Relaxed surfaces of Ti2Mn3Ge (P63/mmc)

Miller indices refer to the conventional cell with roughly a = 4.8 Å, c = 7.9 Å. A slab's termination, or an adsorbate's site, needn't be the most stable one. Unless it was free, the lattice is the bulk crystal's, which may come from another functional.

A (0001) slab (8 Ge, 24 Mn and 16 Ti atoms, net moment 7.2 μB), relaxed in r2SCAN:
48
Lattice="5.0148 0 0 0 8.3484 0 0 0 30.9327" pbc="T T F"
Ge 0 8.337 7.317
Ti 0 2.525 8.077
Ti 2.507 7.276 8.071
Mn 1.249 4.872 9.318
Mn 3.765 4.872 9.318
Mn 0 6.892 9.287
Mn 1.267 0.781 9.397
Mn 3.748 0.781 9.397
Mn 2.507 2.764 9.37
Ti 2.507 6.967 10.846
Ti 0 2.792 10.89
Ge 2.507 4.168 11.434
Ge 0 8.324 11.391
Ti 2.507 1.38 11.926
Ti 0 5.543 11.934
Mn 0 1.431 13.438
Mn 1.221 3.417 13.445
Mn 3.794 3.417 13.445
Mn 2.507 5.621 13.433
Mn 1.285 7.601 13.433
Mn 3.73 7.601 13.433
Ti 2.507 1.377 14.949
Ti 0 5.55 14.952
Ge 2.507 4.185 15.466
Ge 0 8.338 15.467
Ti 0 2.797 15.984
Ti 2.507 6.973 15.981
Mn 1.286 0.758 17.488
Mn 3.728 0.758 17.488
Mn 2.507 2.744 17.495
Mn 1.222 4.921 17.5
Mn 3.792 4.921 17.5
Mn 0 6.902 17.5
Ti 0 2.795 19.006
Ti 2.507 6.98 18.999
Ge 0 0.006 19.499
Ge 2.507 4.199 19.541
Ti 2.507 1.382 20.043
Ti 0 5.556 20.086
Mn 1.24 3.393 21.536
Mn 3.774 3.393 21.536
Mn 0 1.41 21.562
Mn 2.507 5.63 21.645
Mn 1.258 7.651 21.615
Mn 3.757 7.651 21.615
Ti 2.507 1.649 22.855
Ti 0 5.247 22.862
Ge 2.507 4.186 23.616

A (11-20) slab (10 Ge, 30 Mn and 20 Ti atoms, net moment 13.6 μB), relaxed in r2SCAN:
60
Lattice="8.1163 0 0 0 8.3484 0 0 0 27.1776" pbc="T T F"
Mn 2.029 3.837 7.154
Mn 6.087 4.511 7.154
Mn 2.029 1.408 8.321
Mn 6.087 6.94 8.321
Ge 0 0 8.577
Ge 4.058 0 8.577
Ti 4.503 2.792 8.726
Ti 7.671 2.792 8.726
Ti 0.445 5.557 8.726
Ti 3.613 5.557 8.726
Mn 2.029 3.376 9.736
Mn 6.087 4.973 9.736
Mn 6.087 0.728 9.8
Mn 2.029 7.62 9.8
Ti 0.516 1.362 11.113
Ti 3.542 1.362 11.113
Mn 6.087 2.729 11.079
Ge 0 4.174 11.114
Ge 4.058 4.174 11.114
Mn 2.029 5.62 11.079
Ti 4.574 6.987 11.113
Ti 7.601 6.987 11.113
Mn 6.087 0.762 12.299
Mn 2.029 7.586 12.299
Mn 2.029 3.417 12.364
Mn 6.087 4.932 12.364
Ge 0 0 13.589
Ge 4.058 0 13.589
Mn 2.029 1.44 13.589
Ti 4.575 2.8 13.589
Ti 7.599 2.8 13.589
Ti 0.517 5.548 13.589
Ti 3.541 5.548 13.589
Mn 6.087 6.909 13.589
Mn 2.029 3.417 14.813
Mn 6.087 4.932 14.813
Mn 6.087 0.762 14.878
Mn 2.029 7.586 14.878
Ti 0.516 1.362 16.064
Ti 3.542 1.362 16.064
Mn 6.087 2.729 16.099
Ge 0 4.174 16.064
Ge 4.058 4.174 16.064
Mn 2.029 5.62 16.099
Ti 4.574 6.987 16.064
Ti 7.601 6.987 16.064
Mn 6.087 0.728 17.378
Mn 2.029 3.376 17.442
Mn 6.087 4.973 17.442
Mn 2.029 7.62 17.378
Ti 4.503 2.792 18.451
Ti 7.671 2.792 18.451
Ti 0.445 5.557 18.451
Ti 3.613 5.557 18.451
Ge 0 0 18.601
Ge 4.058 0 18.601
Mn 2.029 1.408 18.856
Mn 6.087 6.94 18.856
Mn 2.029 3.837 20.023
Mn 6.087 4.511 20.023

A (10-10) slab (12 Ge, 36 Mn and 24 Ti atoms, net moment 13.1 μB), relaxed in r2SCAN:
72
Lattice="8.1163 0 0 0 9.7388 0 0 0 27.5966" pbc="T T F"
Ge 0.033 9.663 7.508
Ge 4.025 9.663 7.508
Mn 6.087 3.531 7.779
Mn 6.087 8.378 7.864
Mn 6.087 1.119 8.116
Mn 6.087 5.917 8.12
Mn 2.029 4.871 8.579
Mn 2.029 9.727 8.774
Ti 0.509 2.309 8.897
Ti 3.549 2.309 8.897
Ti 0.436 7.407 8.926
Ti 3.622 7.407 8.926
Mn 6.087 2.68 10.085
Mn 6.087 7.464 10.121
Ti 4.558 4.996 10.243
Ti 7.617 4.996 10.243
Ti 4.58 0.121 10.304
Ti 7.594 0.121 10.304
Mn 2.029 3.82 10.803
Mn 2.029 1.28 10.935
Mn 2.029 6.157 10.863
Mn 2.029 8.702 10.891
Ge 0.003 2.59 11.663
Ge 4.056 2.59 11.663
Ge 0.001 7.447 11.677
Ge 4.057 7.447 11.677
Mn 6.087 1.363 12.402
Mn 6.087 3.889 12.364
Mn 6.087 6.221 12.402
Mn 6.087 8.751 12.389
Ti 0.521 0.178 13.099
Ti 3.537 0.178 13.099
Mn 2.029 2.61 13.134
Ti 0.524 5.041 13.078
Ti 3.534 5.041 13.078
Mn 2.029 7.448 13.133
Mn 6.087 0.299 14.464
Ti 4.582 2.705 14.518
Ti 7.592 2.705 14.518
Mn 6.087 5.137 14.462
Ti 4.579 7.569 14.498
Ti 7.595 7.569 14.498
Mn 2.029 1.526 15.195
Mn 2.029 3.858 15.233
Mn 2.029 6.384 15.195
Mn 2.029 8.735 15.207
Ge 4.06 0.299 15.919
Ge 8.115 0.299 15.919
Ge 4.061 5.157 15.933
Ge 8.114 5.157 15.933
Mn 6.087 1.59 16.734
Mn 6.087 6.467 16.662
Mn 6.087 8.783 16.705
Mn 6.087 3.927 16.793
Ti 0.522 7.626 17.292
Ti 3.536 7.626 17.292
Ti 0.499 2.751 17.354
Ti 3.559 2.751 17.354
Mn 2.029 0.282 17.475
Mn 2.029 5.067 17.512
Ti 4.494 0.34 18.67
Ti 7.68 0.34 18.67
Ti 4.568 5.437 18.699
Ti 7.607 5.437 18.699
Mn 6.087 7.759 18.823
Mn 6.087 2.876 19.018
Mn 2.029 1.83 19.476
Mn 2.029 6.628 19.48
Mn 2.029 9.108 19.732
Mn 2.029 4.216 19.817
Ge 4.091 7.823 20.089
Ge 8.083 7.823 20.089

A (10-12) slab (8 Ge, 24 Mn and 16 Ti atoms, net moment 9.4 μB), relaxed in r2SCAN:
48
Lattice="4.8694 0 0 0.2952 11.8235 0 0 0 26.2804" pbc="T T F"
Mn 3.487 0.494 7.59
Mn 1.063 0.522 7.664
Ti 4.715 3.069 7.675
Mn 4.841 5.962 8.094
Ti 2.419 9.796 8.344
Ge 2.282 2.434 8.715
Ge 4.897 8.356 8.657
Mn 4.844 10.83 9.123
Ti 2.436 6.992 9.451
Mn 1.084 4.417 9.635
Mn 3.588 4.372 9.646
Ti 4.695 1.746 10.077
Ti 2.454 11.803 10.33
Mn 1.198 9.186 10.725
Mn 3.572 9.208 10.676
Ti 4.744 6.637 11.093
Mn 2.29 2.767 11.214
Ge 2.294 5.237 11.666
Ge 4.867 11.144 11.655
Mn 2.291 7.706 12.126
Ti 4.687 3.82 12.275
Mn 1.01 1.236 12.643
Mn 3.339 1.247 12.627
Ti 2.414 10.459 13.019
Ti 4.742 8.701 13.261
Mn 0.982 6.101 13.637
Mn 3.522 6.09 13.653
Ti 2.174 3.516 14.006
Mn 4.866 11.454 14.154
Ge 4.567 2.099 14.615
Ge 2.289 8.016 14.625
Mn 4.571 4.569 15.066
Ti 2.117 0.699 15.188
Mn 1.089 9.974 15.556
Mn 3.584 9.952 15.605
Ti 4.702 7.357 15.95
Ti 2.166 5.591 16.203
Mn 0.908 2.919 16.645
Mn 3.274 2.965 16.635
Ti 4.426 0.344 16.829
Mn 2.312 8.33 17.157
Ge 4.579 4.903 17.565
Ge 2.26 10.804 17.623
Ti 4.737 9.364 17.936
Mn 2.02 1.374 18.187
Ti 2.146 4.268 18.605
Mn 0.929 6.815 18.616
Mn 3.375 6.843 18.691

A (10-11) slab (6 Ge, 18 Mn and 12 Ti atoms, net moment 6.6 μB), relaxed in r2SCAN with the first 14 atoms held:
36
Lattice="4.8694 0 0 -2.2871 9.1845 0 0 0 25.552" pbc="T T F"
Ti 4.687 0.445 10.604
Mn 0.978 3.034 11.149
Mn 3.519 3.021 11.174
Ge 2.287 5.16 11.47
Mn -1.273 7.286 11.792
Mn 1.055 7.3 11.766
Ti 2.174 0.691 12.336
Mn -0.282 2.052 13.003
Ti -0.182 4.94 12.985
Ge 2.287 8.746 13.37
Mn 2.274 6.256 13.736
Ti 2.174 3.368 13.754
Ti -0.182 7.617 14.403
Mn 3.265 1.022 14.948
Mn 1.31 5.048 7.149
Mn -1.104 4.994 7.361
Mn 1.198 0.221 7.726
Ge 0.087 7.166 7.659
Mn 3.722 0.137 7.998
Ti -0.119 2.718 8.656
Mn 2.256 4.074 9.143
Ti 2.411 6.918 9.199
Ge 2.312 1.587 9.574
Mn -0.038 8.28 9.903
Ti -0.126 5.362 9.987
Mn 0.96 0.996 15.005
Ge -0.293 3.173 15.22
Mn 3.376 5.307 15.544
Mn 0.996 5.299 15.622
Ti 2.151 7.869 16.051
Ti 2.093 2.946 16.666
Mn 2.021 0.068 16.992
Ge -0.371 6.772 17.221
Ti 4.423 1.442 17.351
Mn -0.355 4.152 17.664
Ti 2.016 5.56 17.868

A (11-22) slab (10 Ge, 30 Mn and 20 Ti atoms, net moment 15.4 μB), relaxed in r2SCAN with the first 22 atoms held:
60
Lattice="8.3484 0 0 0 9.5406 0 0 0 24.5693" pbc="T T F"
Mn 5.611 1.225 10.82
Mn 6.911 5.995 10.82
Ti 1.374 2.513 11.616
Ti 2.8 7.284 11.616
Mn 3.418 0.55 11.912
Mn 7.593 0.581 11.861
Ge 4.174 2.951 11.887
Mn 0.756 5.32 11.912
Mn 4.93 5.352 11.861
Ge 0 7.721 11.887
Ti 6.974 3.388 12.157
Ti 5.549 8.159 12.157
Mn 2.737 4.677 12.953
Mn 1.437 9.447 12.953
Ti 5.549 1.195 13.749
Ti 6.974 5.966 13.749
Ge 0 1.633 14.02
Mn 0.756 4.034 13.994
Mn 4.93 4.002 14.045
Ge 4.174 6.403 14.02
Mn 3.418 8.804 13.994
Mn 7.593 8.773 14.045
Mn 7.435 3.312 7.434
Mn 5.088 8.083 7.434
Mn 3.783 3.174 7.458
Mn 0.391 7.944 7.458
Ti 2.796 0.459 7.577
Ge 0.039 0.848 7.563
Ti 1.378 5.23 7.577
Ge 4.135 5.618 7.563
Ti 5.629 1.143 8.064
Ti 6.894 5.913 8.064
Mn 1.472 2.633 8.506
Mn 2.703 7.404 8.506
Ti 5.566 3.805 9.527
Ti 6.957 8.575 9.527
Mn 3.424 1.908 9.678
Mn 7.631 1.868 9.749
Mn 4.891 6.638 9.749
Mn 0.751 6.679 9.678
Ge 0.003 4.248 9.763
Ge 4.171 9.019 9.763
Ti 2.804 4.739 10.027
Ti 1.37 9.51 10.027
Ti 2.783 2.098 14.267
Ti 1.391 6.868 14.267
Mn 6.908 3.327 15.16
Mn 5.615 8.098 15.16
Ti 2.809 4.661 15.808
Ti 1.365 9.431 15.808
Ge 4.185 0.303 16.178
Ti 6.963 0.699 16.199
Mn 4.806 2.729 16.219
Ge 8.338 5.074 16.178
Ti 5.56 5.469 16.199
Mn 7.716 7.499 16.219
Mn 0.784 2.599 16.264
Mn 3.39 7.369 16.264
Mn 2.804 2.017 17.551
Mn 1.37 6.787 17.551

A (11-21) slab (10 Ge, 30 Mn and 20 Ti atoms, net moment 13.8 μB), relaxed in r2SCAN with the first 21 atoms held:
60
Lattice="8.3484 0 0 4.1742 8.4948 0 0 0 26.65" pbc="T T F"
Ti 2.8 1.906 11.391
Ge 8.348 2.397 11.542
Ti 5.549 2.889 11.694
Mn 4.93 0.097 12.113
Mn 9.785 4.336 12.141
Mn 0.756 0.08 12.17
Ti 5.549 5.783 12.588
Ge 8.348 6.274 12.74
Ti 11.148 6.766 12.892
Mn 3.418 3.975 13.311
Mn 6.911 8.213 13.339
Mn 7.593 3.957 13.368
Ti 6.974 1.166 13.786
Ge 4.174 1.657 13.938
Ti 1.374 2.148 14.09
Mn 5.611 3.596 14.537
Mn 4.93 7.852 14.509
Mn 9.104 7.834 14.565
Ti 9.723 5.043 14.984
Ge 4.174 5.534 15.136
Ti 6.974 6.026 15.288
Mn 9.736 5.682 7.003
Mn 8.753 2.064 7.241
Ge 8.328 7.704 7.838
Ti 5.548 7.375 7.984
Ti 11.127 8.172 8.215
Mn 2.774 1.275 8.273
Mn 7.709 5.322 8.434
Mn 3.399 5.524 8.412
Ti 6.911 2.684 9.186
Ge 4.173 3.132 9.196
Ti 9.726 3.642 9.375
Mn 0.776 0.87 9.61
Mn 4.893 0.788 9.669
Mn 5.598 5.1 9.656
Ti 9.725 6.504 10.195
Ge 4.171 7.027 10.372
Ti 6.972 7.51 10.489
Mn 6.895 0.458 10.938
Mn 7.566 4.727 10.899
Mn 3.417 4.713 10.957
Mn 7.615 3.22 15.744
Mn 11.076 7.477 15.727
Mn 3.392 3.196 15.842
Ti 2.791 0.397 16.189
Ge 8.337 0.919 16.347
Ti 5.544 1.401 16.454
Mn 4.94 7.077 17.025
Mn 9.073 7.119 16.985
Mn 1.45 2.798 17.204
Ti 5.563 4.385 17.235
Ge 8.358 4.792 17.529
Ti 2.762 5.262 17.5
Mn 6.94 6.687 18.345
Mn 7.353 2.419 18.386
Mn 3.823 2.699 18.421
Ti 11.071 8.192 18.433
Ge 4.123 0.24 18.74
Ti 1.384 0.497 18.705
Mn 4.544 6.051 19.411

A (21-30) slab (14 Ge, 42 Mn and 28 Ti atoms, net moment 17.1 μB), relaxed in r2SCAN:
84
Lattice="8.1163 0 0 0 12.7712 0 0 0 25.6338" pbc="T T F"
Mn 2.029 10.409 7.216
Mn 6.087 4.979 7.267
Mn 2.029 4.402 7.441
Ti 4.595 11.729 7.606
Ti 7.58 11.729 7.606
Mn 6.087 1.583 7.871
Mn 6.087 7.687 7.919
Ge 0.001 9.09 7.904
Ge 4.057 9.09 7.904
Mn 2.029 12.612 8.331
Ti 0.458 6.446 8.6
Ti 3.6 6.446 8.6
Mn 6.087 10.116 8.911
Ti 4.556 3.758 9.144
Ti 7.618 3.758 9.144
Mn 2.029 2.393 9.175
Mn 2.029 8.693 9.26
Ge 0.005 0.974 9.478
Ge 4.053 0.974 9.478
Mn 6.087 6.047 9.681
Mn 6.087 12.346 9.841
Mn 2.029 4.59 10.03
Ti 0.511 10.989 10.112
Ti 3.547 10.989 10.112
Mn 6.087 1.951 10.624
Ti 4.575 8.32 10.655
Ti 7.6 8.32 10.655
Mn 2.029 0.51 10.933
Mn 2.029 6.992 10.904
Ge -0.001 5.574 11.207
Ge 4.059 5.574 11.207
Mn 6.087 10.639 11.38
Mn 6.087 4.162 11.475
Ti 0.518 2.822 11.748
Ti 3.54 2.822 11.748
Mn 2.029 9.15 11.719
Ti 4.577 0.136 12.277
Ti 7.598 0.136 12.277
Mn 6.087 6.573 12.272
Mn 2.029 11.567 12.538
Mn 2.029 5.076 12.591
Ge 0 10.155 12.817
Ge 4.058 10.155 12.817
Mn 6.087 2.463 13.043
Mn 6.087 8.744 13.095
Mn 2.029 0.966 13.362
Ti 0.519 7.403 13.357
Ti 3.539 7.403 13.357
Ti 4.577 4.717 13.886
Ti 7.598 4.717 13.886
Mn 6.087 11.16 13.914
Mn 2.029 3.377 14.159
Mn 2.029 9.671 14.254
Ge 0.001 1.965 14.426
Ge 4.057 1.965 14.426
Mn 6.087 0.547 14.73
Mn 6.087 7.029 14.701
Mn 2.029 5.588 15.01
Ti 0.517 11.99 14.979
Ti 3.541 11.99 14.979
Ti 4.569 9.321 15.521
Ti 7.605 9.321 15.521
Mn 6.087 2.949 15.604
Mn 2.029 7.965 15.793
Mn 2.029 1.492 15.953
Ge 4.063 6.565 16.156
Ge 8.112 6.565 16.156
Mn 6.087 11.617 16.374
Ti 0.498 3.781 16.489
Ti 3.56 3.781 16.489
Mn 6.087 5.146 16.459
Mn 2.029 10.194 16.723
Ti 4.516 1.093 17.034
Ti 7.658 1.093 17.034
Mn 6.087 7.698 17.302
Ge 4.059 11.221 17.73
Ge 8.115 11.221 17.73
Mn 2.029 12.623 17.715
Mn 2.029 5.956 17.763
Ti 0.537 8.581 18.028
Ti 3.522 8.581 18.028
Mn 6.087 3.137 18.193
Mn 2.029 2.56 18.367
Mn 6.087 9.902 18.418

A (20-21) slab (12 Ge, 36 Mn and 24 Ti atoms, net moment 14.1 μB), relaxed in r2SCAN with the first 26 atoms held:
72
Lattice="4.8694 0 0 -2.2871 16.7922 0 0 0 26.6803" pbc="T T F"
Ge 2.287 2.822 11.019
Ti 2.4 15.82 11.506
Ti -0.113 11.535 11.835
Mn 2.274 0.48 11.939
Mn 1.055 8.896 11.862
Mn 3.596 8.889 11.89
Ge 2.287 6.745 12.058
Mn 0.978 4.602 12.226
Mn 2.3 13.011 12.177
Ti -0.182 1.956 12.281
Mn 3.519 4.594 12.254
Ti -0.113 14.463 12.61
Ge 2.287 10.668 13.097
Ti -0.182 6.873 13.583
Ti 2.174 2.588 13.913
Mn 1.055 16.742 13.94
Mn 2.274 8.326 14.017
Mn -1.273 16.735 13.968
Ge 2.287 14.591 14.136
Mn -0.282 4.065 14.254
Mn -1.35 12.44 14.332
Mn 0.978 12.448 14.304
Ti -0.182 9.802 14.359
Ti 2.174 5.517 14.688
Ge 4.574 1.722 15.175
Ti -0.182 14.719 15.661
Mn 2.315 6.232 7.47
Mn -1.091 9.956 7.459
Ti 2.427 0.199 7.584
Mn -0.055 1.85 7.636
Mn 1.423 9.92 7.699
Mn 0.057 14.224 7.819
Ge 0.012 7.675 7.902
Ti 2.525 12.637 7.864
Mn -0.135 5.118 8.006
Ti 2.377 3.116 8.297
Ti 2.481 15.604 8.537
Ge 0.061 11.767 8.88
Ti 2.418 8.092 9.569
Mn 1.021 1.058 9.744
Mn 3.582 1.041 9.787
Mn -0.038 9.399 9.805
Ti -0.117 3.547 9.941
Mn 2.294 5.187 9.87
Ge -0.003 15.69 10.019
Mn -1.296 13.527 10.098
Ti 2.42 10.903 10.193
Mn 1.214 13.546 10.183
Ti -0.106 6.601 10.567
Mn 3.348 7.797 15.988
Ti 2.162 10.442 15.983
Mn 0.995 7.813 16.065
Ge -0.298 5.665 16.162
Mn 2.303 16.161 16.162
Ti 2.112 0.878 16.368
Mn 3.279 3.508 16.408
Mn -0.268 11.882 16.356
Mn 0.948 3.502 16.452
Ti 2.151 13.387 16.761
Ge -0.353 9.547 17.275
Ti 2.094 5.801 17.626
Ti 4.397 1.482 18.028
Mn 0.814 15.702 18.135
Ge -0.365 13.493 18.242
Mn -0.349 7.158 18.339
Ti 2.055 8.682 18.321
Mn 3.096 11.325 18.441
Mn -1.643 15.624 18.377
Mn 2.004 3.125 18.591
Ti -0.455 4.48 18.647
Mn 0.747 11.279 18.806
Ge 1.883 0.811 19.203
